Relaxed structures: amorphous Al52Mg25B23 oxide

A learned potential made each cell by melting and quenching, and DFT then relaxed it at 0 K.

A cell of the glass, with its volume free (Al22B10Mg11O59), relaxed in r2SCAN+rVV10:
102
Lattice="10.4067 0 0 0 10.4067 0 0 0 10.4067" pbc="T T T"
O 5.294 2.134 0.017
O 10.169 4.891 0.167
B 1.505 7.647 0.344
O 8.427 0.268 0.488
O 0.976 8.907 0.617
O 1.024 1.475 0.739
Al 6.404 5.248 0.774
O 7.216 6.788 0.838
Mg 2.025 4.808 1.033
O 2.303 6.922 1.13
Al 9.788 1.153 1.252
B 4.998 2.006 1.408
O 9.139 2.741 1.373
O 4.055 0.658 1.489
B 0.022 8.961 1.692
Al 9.823 4.284 1.825
Mg 7.188 0.072 1.945
O 4.076 3.064 1.894
O 9.847 7.808 2.011
O 5.61 9.22 1.998
Mg 2.056 0.481 2.1
Al 8.351 6.994 2.136
B 4.418 4.306 2.231
O 6.115 1.767 2.261
O 10.297 10.176 2.283
O 5.775 4.729 2.42
O 3.486 5.282 2.485
O 3.214 9.118 2.473
B 4.371 9.976 2.496
O 0.948 4.406 2.599
Al 3.25 7.32 2.599
O 8.628 5.332 2.748
B 6.008 8.144 2.781
O 7.306 8.023 3.116
O 5.019 7.242 3.237
O 4.745 0.112 3.814
O 7.54 0.316 3.877
O 1.688 1.044 3.934
Al 6.077 1.32 3.963
Al 5.421 5.583 4.002
Mg 2.155 4.888 4.088
O 2.328 6.977 4.069
Al 8.498 5.158 4.535
O 10.148 9.24 4.825
O 4.351 4.536 4.877
O 6.879 6.005 4.909
Al 1.206 10.129 4.965
Al 8.532 10.049 5.116
O 9.771 6.159 5.206
B 2.594 7.658 5.24
O 2.561 9.058 5.283
Al 1.966 2.072 5.372
O 6.058 2.29 5.407
O 8.846 3.723 5.388
O 1.549 3.72 5.541
Mg 4.183 10.167 5.652
O 3.602 1.711 5.829
Al 9.776 7.766 5.768
O 8.136 8.461 5.891
Al 4.601 3.183 6.023
Al 6.796 7.366 6.112
O 8.785 0.924 6.262
O 2.871 6.963 6.337
O 1.083 0.825 6.383
Mg 10.382 4.526 6.424
O 5.472 8.524 6.364
Mg 7.697 2.586 6.475
O 0.329 7.74 7.197
O 6.814 4.17 7.343
Al 10.089 1.069 7.421
O 7.171 6.521 7.629
O 4.179 3.616 7.703
B 7.618 5.183 7.696
Al 1.96 7.035 7.811
O 1.183 5.297 7.896
O 8.968 4.958 8.059
Al 5.383 8.858 8.08
O 4.108 10.056 8.156
Al 2.801 4.485 8.362
O 1.943 9.037 8.358
B 2.712 10.119 8.412
O 0.032 2.416 8.527
O 7.679 1.904 8.572
O 9.666 10.168 8.551
O 3.365 6.166 8.713
Al 0.052 8.611 8.76
O 6.837 9.455 8.839
O 2.422 0.912 8.995
Mg 6.014 3.239 8.967
Al 10.116 5.896 9.133
Al 8.014 0.296 9.172
O 9.222 7.476 9.341
O 5.183 7.577 9.255
Mg 7.324 7.548 9.442
B 4.482 6.422 9.47
O 1.149 7.139 9.53
Al 1.393 2.205 9.629
Mg 8.833 3.327 9.637
O 2.321 3.664 9.834
Mg 4.183 0.767 9.887
O 7.225 4.252 10.112
O 4.84 5.509 10.398

A cell of the glass, with its volume free (Al22B10Mg10O58), relaxed in r2SCAN+rVV10:
100
Lattice="10.3868 0 0 0 10.3868 0 0 0 10.3868" pbc="T T T"
O 0.592 3.018 0.007
O 0.351 5.384 0.158
B 10.02 4.11 0.325
B 6.936 5.444 0.401
O 3.34 5.425 0.594
Al 4.978 1.174 0.736
O 6.672 1.638 0.719
Al 7.188 8.101 0.802
O 8.976 8.749 0.768
Mg 2.038 2.111 0.874
O 3.899 2.485 0.9
O 7.782 6.426 0.86
O 5.318 8.298 0.903
O 6.526 4.425 1.209
Al 1.717 5.795 1.206
O 1.203 7.429 1.585
O 9.473 3.964 1.699
Mg 4.548 4.085 1.793
O 0.072 10.203 1.828
B 9.661 9.112 1.906
O 5.349 0.27 2.347
Al 6.665 1.495 2.503
O 7.091 8.382 2.623
Al 5.396 8.919 2.558
O 1.265 2.015 2.731
O 1.507 4.778 2.683
Mg 7.727 4.021 2.754
Al 0.295 3.483 2.89
O 8.233 1.896 3.088
O 5.824 2.859 3.121
O 9.687 8.403 3.082
Al 1.218 7.815 3.292
Al 0.733 0.481 3.354
O 4.052 4.649 3.68
O 2.924 7.014 3.655
Al 8.201 8.164 3.955
O 1.576 9.417 4.025
Al 2.468 5.23 4.142
O 4.829 8.408 4.165
O 6.822 4.977 4.311
B 8.873 1.99 4.354
O 9.696 3.254 4.395
Al 5.408 3.895 4.438
O 9.829 0.834 4.536
O 0.707 6.67 4.545
B 3.875 7.481 4.54
O 8.724 6.71 4.887
O 7.559 9.332 5.068
B 10.065 6.563 5.4
O 7.982 1.764 5.532
O 1.903 4.338 5.514
Al 7.447 5.722 5.732
Al 8.761 0.01 5.821
O 3.88 7.024 5.823
Al 1.394 9.556 5.848
O 2.162 0.726 5.864
Mg 0.508 3.078 6.009
Mg 5.973 8.718 6.013
O 5.516 3.275 6.06
O 10.095 9.178 6.073
O 10.194 6.293 6.716
O 6.72 6.971 6.716
Al 7.197 2.817 6.876
O 7.979 4.489 6.876
B 2.212 1.41 7.063
O 2.095 8.613 7.185
Mg 1.846 5.129 7.281
Al 3.736 7.805 7.389
O 0.937 1.714 7.548
O 3.356 1.81 7.632
Al 4.549 3.057 7.593
Mg 9.482 8.182 7.639
O 4.9 9.127 7.553
O 8.367 10.146 7.596
O 0.251 4.049 7.769
O 8.593 2.14 7.911
Al 9.241 5.085 8.042
O 3.648 4.482 8.116
B 8.763 0.824 8.339
O 6.101 2.66 8.335
O 2.34 6.695 8.447
Al 6.797 6.827 8.501
B 1.795 8.084 8.586
O 8.651 6.659 8.657
O 4.811 7.011 8.729
Al 10.275 2.564 8.806
O 0.493 8.296 9.086
Al 3.722 5.736 9.307
O 9.592 0.848 9.414
O 6.879 8.389 9.421
O 2.907 8.745 9.41
Al 5.109 8.758 9.399
O 6.484 5.363 9.497
O 8.953 4.015 9.658
Mg 7.114 3.145 9.913
B 3.028 10.04 9.881
O 4.386 10.376 9.971
Mg 0.264 9.919 10.242
O 2.02 0.391 10.317
Mg 9.704 6.999 10.385

A cell of the glass, with its volume free (Al22B10Mg11O59), relaxed in r2SCAN+rVV10:
102
Lattice="10.319 0 0 0 10.319 0 0 0 10.319" pbc="T T T"
B 7.761 3.629 0.009
O 6.341 3.839 0.089
Al 5.979 2.095 0.446
Mg 5.263 7.428 0.751
Al 4.84 4.698 1.018
Al 8.296 7.986 0.968
O 0.005 1.749 1.133
Al 1.57 1.07 1.197
O 3.025 5.311 1.187
Al 10.142 3.467 1.258
O 8.401 3.76 1.336
O 6.754 0.865 1.394
B 2.658 6.657 1.389
Mg 8.662 0.91 1.473
O 4.703 2.898 1.481
O 9.024 6.38 1.468
O 1.281 6.993 1.454
O 9.421 9.226 1.54
O 6.696 8.405 1.606
O 3.54 7.682 1.664
O 2.325 2.411 1.997
O 5.683 5.667 2.242
Al 0.58 8.506 2.199
O 1.736 9.878 2.158
Al 6.138 9.922 2.356
Mg 7.598 5.324 2.452
O 4.505 0.15 2.62
O 0.752 4.116 2.609
B 1.982 3.527 2.732
Mg 0.122 5.942 2.909
Al 4.018 2.245 3.034
O 8.55 1.462 3.449
Al 3.041 10.005 3.434
O 2.951 3.817 3.623
O 0.469 7.709 3.763
O 7.259 9.771 3.815
Mg 4.804 6.424 3.861
O 8.886 4.868 4.043
B 8.329 0.323 4.117
O 5.404 2.604 4.059
O 7.524 6.745 4.126
O 2.904 1.263 4.178
O 2.947 6.361 4.512
Mg 8.815 2.911 4.776
B 5.687 3.637 4.837
B 8.393 5.92 4.839
O 5.249 8.119 4.822
Al 6.948 8.264 4.806
O 2.807 9.023 4.83
Al 1.784 7.593 4.959
O 4.947 4.766 5.07
O 9.184 10.315 5.144
Al 3.071 4.725 5.194
O 0.551 2.639 5.279
O 6.956 3.481 5.542
Al 2.137 1.763 5.656
O 1.245 4.942 5.666
B 0.543 3.8 5.981
O 8.776 6.177 6.09
Al 4.161 8.845 6.07
O 3.123 3.143 6.207
O 7.804 8.705 6.24
B 8.835 9.59 6.259
O 0.894 7.472 6.464
B 6.823 2.929 6.834
Al 0.029 5.936 6.81
O 1.836 0.647 6.88
O 9.985 4.055 6.992
O 4.952 10.083 6.973
O 7.801 2.055 7.149
O 3.336 7.813 7.205
O 9.404 9.846 7.448
O 5.79 3.404 7.628
Al 3.997 3.571 7.667
O 5.989 6.839 7.773
O 3.488 5.201 7.859
Al 0.682 0.16 8.024
Al 1.689 7.658 8.097
Mg 7.435 8.095 8.1
Al 4.295 6.824 8.446
Al 8.317 0.979 8.493
O 0.336 6.281 8.536
Al 5.41 10.035 8.636
Mg 9.747 3.31 8.717
Mg 6.428 5.172 8.699
O 10.049 1.434 8.77
O 7.159 10.013 8.815
O 1.299 9.152 8.971
O 3.217 2.855 9.111
O 8.297 4.619 9.326
O 4.92 1.251 9.531
O 2.693 7.032 9.453
B 3.563 1.65 9.629
Mg 2.213 5.117 9.575
O 8.401 7.399 9.634
O 4.755 8.698 9.569
O 7.861 2.202 9.872
O 5.035 5.859 9.94
Al 9.478 5.944 9.903
O 2.704 0.755 10.217
O 0.364 4.382 10.185
Mg 2.901 8.901 10.202

A cell of the glass, with its volume free (Al23B9Mg11O59), relaxed in r2SCAN+rVV10:
102
Lattice="10.5624 0 0 0 10.5624 0 0 0 10.5624" pbc="T T T"
Al 3.499 1.904 0.005
O 7.938 8.879 0.131
O 0.212 9.479 0.39
O 5.334 7.99 0.55
O 3.9 5.527 0.766
Al 2.425 6.432 1.045
O 9.101 1.103 1.137
B 4.253 4.279 1.087
Mg 3.871 9.273 1.143
O 4.195 0.791 1.182
Al 6.801 2.739 1.227
Mg 0.544 0.939 1.267
O 3.225 3.313 1.272
O 7.098 6.563 1.253
O 5.507 3.903 1.523
B 5.861 7.102 1.476
O 8.051 3.806 1.75
O 2.428 8.037 1.696
Mg 8.437 7.919 1.854
Al 0.894 8.857 1.919
O 0.565 2.857 2.075
O 6.686 1.276 2.27
Al 1.963 3.774 2.393
O 1.601 5.501 2.354
O 10.347 7.566 2.38
Al 9.528 3.376 2.511
Mg 6.734 5.163 2.554
Al 5.053 0.657 2.737
Al 8.369 0.826 2.745
O 5.301 6.806 2.728
O 1.173 10.38 2.709
O 4.74 9.528 2.975
O 7.349 8.559 3.291
O 9.717 4.948 3.43
Al 0.365 6.301 3.513
O 9.058 2.188 3.678
Al 5.678 8.252 3.696
O 9.059 10.206 3.823
O 2.703 3.617 4.034
O 4.657 1.481 4.234
Mg 0.296 0.141 4.37
O 7.485 5.078 4.358
B 8.799 4.845 4.473
B 2.662 4.861 4.758
Al 7.731 9.37 4.879
Al 3.308 2.224 5.019
O 1.369 5.343 4.969
O 10.227 7.104 4.958
O 3.773 5.424 5.196
O 7.067 0.386 5.395
O 1.865 1.196 5.384
O 6.114 8.421 5.397
Mg 8.431 1.805 5.468
B 10.18 8.323 5.519
O 6.851 2.901 5.737
O 9.225 4.312 5.691
O 0.684 9.203 5.656
Al 5.706 1.507 5.939
B 0.854 1.893 6.113
O 8.98 8.775 6.116
O 10.221 1.233 6.199
Al 7.232 4.513 6.174
Al 0.304 4.712 6.291
Mg 2.55 9.727 6.287
O 4.13 2.581 6.48
O 1.129 3.149 6.549
O 3.438 8.021 6.537
O 4.537 10.351 6.611
O 7.588 6.134 6.743
Al 3.768 6.328 6.72
Al 5.154 8.546 6.855
O 5.342 6.708 7.429
Mg 10.196 10.089 7.395
O 2.793 5.338 7.728
O 0.038 5.654 7.728
O 6.149 1.537 7.844
B 6.622 6.122 7.825
Mg 9.014 6.992 7.765
O 6.435 4.512 7.906
Mg 3.266 3.43 7.991
O 1.694 10.155 8.08
Al 5.113 0.219 8.217
O 5.793 9.179 8.539
O 10.019 8.431 8.625
Al 6.087 3.02 8.796
Al 1.412 5.403 8.802
O 7.232 6.799 8.928
O 9.131 0.354 8.959
O 3.629 0.764 9.032
B 2.677 10.275 9.036
O 1.698 3.729 9.287
Mg 1.216 8.395 9.51
O 4.5 3.067 9.577
B 0.932 2.728 9.82
O 10.154 2.798 9.791
Al 6.574 8.152 9.823
O 2.887 9.305 9.94
Al 9.349 9.455 9.903
Al 8.837 1.696 10.024
O 7.216 2.459 10.088
O 1.516 6.541 10.096
O 1.668 1.685 10.392

A cell of the glass, with its volume free (Al22B10Mg10O58), relaxed in r2SCAN+rVV10:
100
Lattice="10.4521 0 0 0 10.4521 0 0 0 10.4521" pbc="T T T"
Al 6.45 6.969 0.032
B 10.293 8.274 0.074
O 2.622 1.581 0.326
Al 4.344 2.009 0.341
O 7.466 0.424 0.355
O 9.271 7.505 0.352
O 10.162 9.769 0.405
O 6.82 4.636 0.698
B 3.609 6.265 0.964
O 4.932 6.639 1.006
Al 1.579 5.165 1.07
O 8.369 2.904 1.162
B 7.948 4.204 1.305
O 5.521 1.21 1.444
O 0.349 1.399 1.498
B 10.346 0.108 1.62
B 6.683 0.568 1.551
Mg 4.958 4.356 1.586
O 7.248 7.223 1.619
Al 2.148 2.096 1.94
O 0.561 6.395 1.914
Al 9.075 6.657 1.907
O 3.199 5.441 2.005
O 3.858 2.833 2.138
O 8.78 4.919 2.11
O 1.259 3.704 2.235
Mg 9.747 2.958 2.625
O 7.13 0.166 2.81
Al 5.891 7.006 2.768
O 10.125 10.008 2.812
O 5.716 5.209 3.196
Mg 8.369 9.15 3.431
O 2.416 1.285 3.474
O 9.359 7.383 3.518
Al 0.672 7.055 3.629
O 4.405 7.425 3.603
Al 4.005 2.234 3.797
O 8.433 2.161 3.837
Al 1.549 4.025 4.075
B 6.373 4.407 4.094
Mg 3.604 5.731 4.094
O 6.777 7.808 4.143
Mg 1.147 10.431 4.115
Al 6.812 1.454 4.191
O 5.949 3.104 4.177
O 1.587 5.74 4.357
O 1.432 8.486 4.408
O 5.003 0.949 4.557
O 0.238 3.071 4.57
O 3.212 3.64 4.684
O 7.326 5.007 4.856
Al 5.205 7.629 5.225
Al 9.275 2.418 5.346
Al 7.948 7.497 5.496
O 8.605 9.147 5.453
O 4.118 8.94 5.738
B 8.378 4.97 5.791
Al 2.388 8.688 5.847
O 4.472 6.042 5.912
Al 4.268 0.249 5.995
O 7.471 1.325 5.963
O 2.265 0.136 6.063
O 8.937 6.144 6.075
O 10.049 1.032 6.265
O 8.65 3.744 6.368
Al 8.519 0.011 6.535
Mg 3.857 3.993 6.611
O 6.506 7.425 6.567
Al 1.181 1.137 7.104
O 4.056 1.872 7.096
Mg 6.966 2.934 7.068
O 1.895 8.005 7.344
O 5.429 0.056 7.39
O 5.611 4.323 7.518
Al 5.608 6.178 7.462
O 2.44 4.685 7.832
B 4.777 1.124 8.019
O 1.394 2.585 8.078
O 8.363 10.015 8.233
O 4.355 7.114 8.392
O 0.906 0.01 8.474
Mg 2.502 6.475 8.468
B 1.715 3.851 8.597
Al 1.911 9.05 8.749
O 7.163 2.838 8.991
O 6.571 5.947 9.066
B 4.545 8.257 9.129
Mg 6.488 10.168 9.115
Al 9.726 10.444 9.214
O 4.981 1.177 9.337
O 3.531 9.141 9.325
Al 6.105 4.219 9.372
O 9.594 1.667 9.481
O 0.871 8.058 9.725
O 5.802 8.475 9.724
O 1.268 4.1 9.926
Mg 0.933 2.095 9.999
Al 8.068 2.005 10.182
O 4.655 3.683 10.223
O 2.676 6.319 10.446

A cell of the glass, with its volume free (Al22B10Mg11O59), relaxed in r2SCAN+rVV10:
102
Lattice="10.5428 0 0 0 10.5428 0 0 0 10.5428" pbc="T T T"
B 8.836 8.274 0.157
O 7.985 7.245 0.377
O 8.353 9.642 0.353
Mg 5.118 2.39 0.548
B 5.691 7.022 0.983
O 5.677 8.387 1.099
Al 4.51 9.703 1.116
O 10.204 0.939 1.332
O 1.539 5.657 1.262
O 1.625 3.026 1.498
O 9.228 3.602 1.533
O 5.302 0.684 1.596
Mg 10.501 6.875 1.668
O 4.208 3.841 1.761
Al 8.946 10.374 2.003
Al 10.535 2.585 2.065
O 5.935 6.303 2.136
Al 2.491 4.476 2.215
B 8.521 4.52 2.241
O 7.54 0.831 2.276
O 8.953 5.794 2.406
Mg 7.677 7.28 2.436
O 9.246 8.643 2.452
O 3.508 9.463 2.511
B 6.265 0.66 2.603
O 7.241 4.14 2.788
Al 5.271 4.795 2.822
O 1.098 7.548 3.04
O 3.586 5.792 3.264
Mg 3.063 7.737 3.337
O 10.407 2.525 3.784
O 5.773 0.43 3.907
B 8.979 8.908 3.855
O 1.922 4.4 4.001
Al 4.206 10.024 4.043
O 9.218 10.376 3.967
O 7.616 8.407 4.067
B 0.828 8.005 4.259
B 2.914 5.242 4.406
Al 7.172 3.768 4.538
O 5.388 4.07 4.474
O 4.666 8.395 4.619
Al 9.361 1.468 4.662
O 10.006 8.191 4.727
O 7.696 2.106 4.857
O 3.119 0.31 5.081
O 1.866 8.287 5.07
Al 6.399 8.339 5.338
Al 6.503 1.005 5.648
Mg 0.913 3.272 5.605
O 7.842 4.896 5.611
O 3.385 5.497 5.643
Al 4.447 3.885 6.052
O 10.309 1.595 6.151
O 5.206 2.036 6.228
O 2.856 3.033 6.196
Al 3.545 1.449 6.339
O 5.989 6.967 6.294
Mg 4.02 7.257 6.269
O 6.055 9.863 6.265
Mg 1.973 9.777 6.376
Al 9.692 8.308 6.48
O 8.012 8.651 6.639
O 7.868 0.511 6.94
Al 6.829 5.548 6.852
O 10.352 4.082 7.233
O 0.052 9.662 7.154
B 7.209 9.723 7.182
Al 9.611 0.564 7.316
O 5.426 4.555 7.372
O 10.436 7.112 7.434
O 2.894 0.544 7.64
O 2.595 8.399 7.58
Al 9.71 5.632 7.839
O 7.982 5.835 8.171
O 4.172 6.887 8.31
B 2.953 7.465 8.477
O 6.86 9.522 8.587
Al 10.131 3.475 8.891
Mg 0.732 8.494 8.857
O 9.354 0.617 9.06
Mg 4.643 5.053 9.129
Al 3.02 0.198 9.312
O 8.45 3.272 9.282
Mg 5.455 8.229 9.262
O 10.467 5.148 9.492
O 2.061 7.127 9.462
Al 7.709 0.136 9.603
O 0.719 2.348 9.629
B 7.23 2.901 9.728
O 2.789 4.393 9.675
O 1.412 10.184 9.78
O 6.813 1.594 9.926
Mg 7.487 5.547 10.018
O 4.145 9.571 9.956
O 6.295 3.854 10.123
Al 1.548 5.594 10.077
Al 0.164 0.73 10.191
O 3.482 1.677 10.194
O 5.599 6.439 10.294
Al 2.264 2.874 10.375
O 10.144 8.064 10.444
